Relaxed surfaces of AsRh2 (Fm-3m)

Miller indices refer to the conventional cell with roughly a = 5.7 Å. A slab's termination, or an adsorbate's site, needn't be the most stable one. Unless it was free, the lattice is the bulk crystal's, which may come from another functional.

A (111) slab (3 As and 6 Rh atoms), relaxed in RPBE:
9
Lattice="4.0815 0 0 -2.0408 3.5347 0 0 0 22.6713" pbc="T T F"
Rh 2.041 1.178 7.294
As 0 0 7.998
Rh 0 2.356 8.867
Rh 0 0 10.506
As 0 2.356 11.336
Rh 2.041 1.178 12.165
Rh 0 2.356 13.804
As 2.041 1.178 14.673
Rh 0 0 15.377

A (111) slab with H added as an adsorbate (9 As, 1 H and 18 Rh atoms), relaxed in RPBE with the first 15 atoms held:
28
Lattice="0 7.0694 0 -6.1223 3.5347 0 0 0 22.6713" pbc="T T F"
Rh -2.041 1.178 6.044
Rh -4.082 4.713 6.044
Rh 0 4.713 6.044
As 0 0 6.748
As -2.041 3.535 6.748
As -4.082 7.069 6.748
Rh -4.082 2.356 7.617
Rh 0 2.356 7.617
Rh -2.041 5.891 7.617
Rh 0 0 9.256
Rh -2.041 3.535 9.256
Rh -4.082 7.069 9.256
As -4.082 2.356 10.086
As 0 2.356 10.086
As -2.041 5.891 10.086
Rh -4.081 4.716 10.925
Rh -6.119 8.246 10.925
Rh -2.043 8.246 10.924
Rh -6.121 5.892 12.561
Rh -2.043 5.894 12.563
Rh -4.08 9.423 12.563
As -2.009 1.196 13.429
As -4.08 4.679 13.431
As -0.029 4.731 13.431
Rh -4.087 7.066 14.011
Rh -6.12 3.535 14.128
Rh -2.039 3.536 14.128
H -4.172 7.017 15.566

A (111) slab with H added as an adsorbate (9 As, 1 H and 18 Rh atoms), relaxed in RPBE with the first 15 atoms held:
28
Lattice="0 7.0694 0 -6.1223 3.5347 0 0 0 22.6713" pbc="T T F"
Rh -2.041 1.178 6.044
Rh -4.082 4.713 6.044
Rh 0 4.713 6.044
As 0 0 6.748
As -2.041 3.535 6.748
As -4.082 7.069 6.748
Rh -4.082 2.356 7.617
Rh 0 2.356 7.617
Rh -2.041 5.891 7.617
Rh 0 0 9.256
Rh -2.041 3.535 9.256
Rh -4.082 7.069 9.256
As -4.082 2.356 10.086
As 0 2.356 10.086
As -2.041 5.891 10.086
Rh -2.012 1.162 10.935
Rh -4.081 4.747 10.921
Rh -0.029 4.695 10.921
Rh -4.115 2.376 12.46
Rh -2.051 5.805 12.668
Rh -6.053 5.943 12.668
As -1.874 1.082 13.354
As -4.074 4.731 13.451
As -0.012 4.698 13.451
Rh -6.026 3.479 14.179
Rh -2.279 3.257 14.268
Rh -3.96 7.414 14.268
H -3.418 1.974 15.012

A (111) slab with CH3 added as an adsorbate (9 As, 1 C, 3 H and 18 Rh atoms), relaxed in RPBE with the first 15 atoms held:
31
Lattice="0 7.0694 0 -6.1223 3.5347 0 0 0 22.6713" pbc="T T F"
Rh -2.041 1.178 6.044
Rh -4.082 4.713 6.044
Rh 0 4.713 6.044
As 0 0 6.748
As -2.041 3.535 6.748
As -4.082 7.069 6.748
Rh -4.082 2.356 7.617
Rh 0 2.356 7.617
Rh -2.041 5.891 7.617
Rh 0 0 9.256
Rh -2.041 3.535 9.256
Rh -4.082 7.069 9.256
As -4.082 2.356 10.086
As 0 2.356 10.086
As -2.041 5.891 10.086
Rh -2.043 1.179 10.923
Rh -4.08 4.713 10.923
Rh 0 4.711 10.923
Rh 0 2.334 12.567
Rh -4.098 2.366 12.567
Rh -2.023 5.901 12.567
As -2.07 1.195 13.422
As -4.053 4.73 13.422
As 0 4.679 13.422
Rh -2.04 3.535 14.103
Rh -4.082 7.069 14.102
Rh -6.119 10.598 14.105
C -6.074 10.515 16.177
H -6.045 4.48 16.542
H -0.863 6.47 16.514
H -5.179 9.963 16.487
